Relaxed surfaces of InZnF3 (P63/mmc)

Miller indices refer to the conventional cell with roughly a = 5.9 Å, c = 14.4 Å. A slab's termination, or an adsorbate's site, needn't be the most stable one. Unless it was free, the lattice is the bulk crystal's, which may come from another functional.

A (10-11) slab (108 F, 36 In and 36 Zn atoms), relaxed in r2SCAN with the first 70 atoms held:
180
Lattice="11.8056 0 0 2.9514 15.2525 0 0 0 28.789" pbc="T T F"
F 5.903 14.088 11.548
F 11.806 14.088 11.548
In 2.951 14.392 11.69
In 8.854 14.392 11.69
Zn 2.951 5.056 11.986
Zn 8.854 5.056 11.986
In 5.903 10.972 12.282
In 11.806 10.972 12.282
F 2.951 11.277 12.424
F 8.854 11.277 12.424
In 5.903 3.061 13.085
In 11.806 3.061 13.085
F 2.951 3.387 13.167
F 8.854 3.387 13.167
F 1.503 5.885 13.169
F 4.4 5.885 13.169
F 7.406 5.885 13.169
F 10.302 5.885 13.169
In 2.951 8.441 13.19
In 8.854 8.441 13.19
F 1.622 0.786 13.27
F 4.28 0.786 13.27
F 7.525 0.786 13.27
F 10.183 0.786 13.27
F 5.903 8.384 13.35
F 11.806 8.384 13.35
Zn 5.903 14.439 13.515
Zn 11.806 14.439 13.515
F 4.4 13.215 14.001
F 7.406 13.215 14.001
F 10.302 13.215 14.001
F 13.309 13.215 14.001
Zn 5.903 6.527 14.318
Zn 11.806 6.527 14.318
Zn 2.951 11.826 14.394
Zn 8.854 11.826 14.394
Zn 2.951 1.872 14.471
Zn 8.854 1.872 14.471
F 4.4 10.437 14.788
F 7.406 10.437 14.788
F 10.302 10.437 14.788
F 13.309 10.437 14.788
Zn 5.903 9.213 15.274
Zn 11.806 9.213 15.274
F 2.951 0.015 15.439
F 8.854 0.015 15.439
F 4.574 7.613 15.519
F 7.232 7.613 15.519
F 10.477 7.613 15.519
F 13.135 7.613 15.519
F 1.448 2.514 15.62
F 4.455 2.514 15.62
F 7.351 2.514 15.62
F 10.357 2.514 15.62
F 5.903 5.012 15.622
F 11.806 5.012 15.622
In 2.951 15.211 15.599
In 8.854 15.211 15.599
In 2.951 5.338 15.704
In 8.854 5.338 15.704
F 2.951 12.374 16.364
F 8.854 12.374 16.364
In 5.903 12.679 16.507
In 11.806 12.679 16.507
Zn 5.903 3.343 16.803
Zn 11.806 3.343 16.803
In 2.951 9.259 17.099
In 8.854 9.259 17.099
F 5.903 9.564 17.241
F 11.806 9.564 17.241
In 3.601 12.72 7.537
In 8.274 12.739 7.567
F 5.926 12.845 7.742
F 11.802 12.742 7.829
In 3.568 5.248 7.993
In 8.247 5.209 8.03
In 5.905 9.274 7.984
F 11.809 4.913 8.25
F 1.66 7.437 8.246
F 10.147 7.441 8.241
In 11.84 10.573 8.188
F 5.9 5.012 8.393
F 4.441 7.536 8.48
F 7.355 7.536 8.49
F 1.306 2.324 8.63
F 10.481 2.317 8.623
F 4.595 2.372 8.585
F 7.216 2.375 8.576
F 8.917 10.115 8.65
F 2.865 10.108 8.655
Zn 11.804 6.696 8.806
Zn 5.913 0.902 8.909
Zn 11.794 0.866 8.915
F 4.348 14.745 8.866
F 7.464 14.777 8.881
F 10.231 14.799 9.18
F 13.371 14.77 9.201
Zn 2.921 8.285 9.524
Zn 8.884 8.291 9.51
Zn 11.79 3.55 9.637
Zn 5.913 13.619 9.62
Zn 11.794 13.555 9.591
Zn 5.905 3.517 9.689
F 4.362 12.247 9.85
F 7.466 12.27 9.873
F 10.445 12.007 10.118
F 13.138 11.968 10.109
In 2.883 1.894 10.449
In 8.909 1.802 10.458
Zn 8.835 10.948 10.475
Zn 2.975 10.958 10.473
F 4.358 4.301 10.705
F 7.427 4.359 10.691
F 11.813 1.645 10.819
F 5.899 1.739 10.8
F 1.527 4.148 10.797
F 10.303 4.204 10.804
F 2.923 6.728 10.815
F 8.872 6.752 10.827
F 10.289 9.164 10.838
F 4.24 9.37 10.755
F 7.555 9.37 10.755
In 5.925 6.926 10.948
F 13.318 9.147 10.853
In 11.797 7.458 11.265
In 8.863 0.941 17.524
In 2.929 1.473 17.841
F 10.293 14.505 17.936
F 11.788 1.648 17.962
F 5.931 1.672 17.974
F 10.356 4.195 17.985
F 7.327 4.251 17.992
F 2.955 6.66 17.989
F 8.847 6.755 17.97
F 4.25 14.282 18.034
F 7.565 14.282 18.034
F 13.322 14.488 17.951
F 1.427 4.04 18.098
F 4.496 4.098 18.084
In 5.971 6.505 18.339
In 11.751 6.598 18.331
Zn 2.971 12.704 18.314
Zn 8.831 12.693 18.316
F 13.166 11.645 18.671
F 10.473 11.684 18.68
F 4.34 11.381 18.916
F 7.444 11.405 18.939
Zn 2.949 4.883 19.1
Zn 8.87 4.849 19.152
Zn 5.893 10.033 19.169
Zn 11.818 10.097 19.198
Zn 5.933 0.114 19.265
Zn 11.776 0.108 19.279
F 10.24 8.882 19.588
F 13.38 8.853 19.609
Zn 2.942 7.497 19.88
Zn 8.866 7.533 19.874
F 4.342 8.875 19.908
F 7.458 8.907 19.923
Zn 8.856 1.703 19.983
F 2.888 13.537 20.139
F 8.941 13.544 20.134
F 1.638 6.024 20.212
F 4.259 6.027 20.204
F 7.548 6.075 20.159
F 10.178 6.082 20.166
F 1.499 0.863 20.299
F 4.413 0.863 20.309
F 2.955 3.387 20.396
F 7.194 0.963 20.543
F 10.513 0.958 20.548
F 8.851 3.487 20.539
In 11.771 13.079 20.601
In 5.287 3.152 20.796
In 12.413 3.19 20.759
In 5.901 14.378 20.805
F 5.879 10.807 21.047
F 11.809 10.91 20.96
In 3.532 10.913 21.222
In 8.205 10.932 21.252
